Relaxed structures from a DFT study of the recoil ejection of F from the surface of Si(100)-(2×1), with one Cl on each dimer atom, then modified (Cl replaced by F: 0.8 per nm²)

They can include metastable forms, forms that only their symmetry keeps from distorting, and reference structures, such as a clean host or a free molecule. Many lattices were held, and may come from another functional. Learned potentials proposed many of the starting structures, and made any amorphous part.

A slab (7 Cl, 1 F, 16 H and 56 Si atoms), relaxed in r2SCAN with the first 32 atoms held:
80
Lattice="10.8715 0 0 0 10.8715 0 0 0 24.9" pbc="T T F"
H 0.805 0.805 2.004
H 6.24 0.804 2
H 1.913 1.913 2.004
H 7.35 1.914 2
H 3.523 3.523 2.004
H 8.958 3.522 2
H 4.63 4.63 2.004
H 10.068 4.632 2
H 0.804 6.24 2
H 6.241 6.241 2.004
H 1.914 7.35 2
H 7.348 7.348 2.004
H 3.522 8.958 2
H 8.959 8.959 2.004
H 4.632 10.068 2
H 10.066 10.066 2.004
Si 0 0 2.927
Si 5.436 0 2.927
Si 2.718 2.718 2.927
Si 8.154 2.718 2.927
Si 0 5.436 2.927
Si 5.436 5.436 2.927
Si 2.718 8.154 2.927
Si 8.154 8.154 2.927
Si 4.077 1.359 4.286
Si 9.513 1.359 4.286
Si 1.359 4.077 4.286
Si 6.795 4.077 4.286
Si 4.077 6.795 4.286
Si 9.513 6.795 4.286
Si 1.359 9.513 4.286
Si 6.795 9.513 4.286
Si 8.132 0.021 5.642
Si 5.457 2.698 5.644
Si 10.85 2.739 5.642
Si 8.177 5.413 5.643
Si 2.696 5.457 5.642
Si 0.02 8.132 5.644
Si 5.415 8.175 5.642
Si 2.739 10.851 5.643
Si 1.358 1.36 6.924
Si 4.077 4.079 6.926
Si 6.796 6.794 6.921
Si 9.51 9.512 6.926
Si 6.797 1.36 7.076
Si 9.514 4.075 7.078
Si 1.358 6.793 7.076
Si 4.077 9.513 7.075
Si 10.869 0.001 8.247
Si 2.717 2.72 8.246
Si 5.44 5.438 8.247
Si 8.152 8.15 8.247
Si 5.437 0.001 8.47
Si 8.157 2.716 8.477
Si 0.002 5.433 8.478
Si 2.717 8.152 8.469
Si 9.581 1.292 9.735
Si 4.013 1.425 9.72
Si 1.426 4.008 9.734
Si 6.732 4.142 9.727
Si 4.142 6.731 9.725
Si 9.447 6.857 9.727
Si 6.858 9.448 9.724
Si 1.293 9.576 9.721
Si 2.225 0.493 10.935
Si 0.512 2.206 10.947
Si 4.935 3.219 10.937
Si 3.228 4.934 10.938
Si 7.651 5.938 10.942
Si 5.942 7.647 10.933
Si 10.37 8.654 10.937
Si 8.656 10.362 10.938
F 5.551 8.04 12.446
Cl 0.02 2.698 12.884
Cl 5.43 2.721 12.871
Cl 2.763 5.455 12.874
Cl 8.137 5.452 12.883
Cl 10.868 8.159 12.871
Cl 2.754 10.836 12.852
Cl 8.134 10.827 12.874
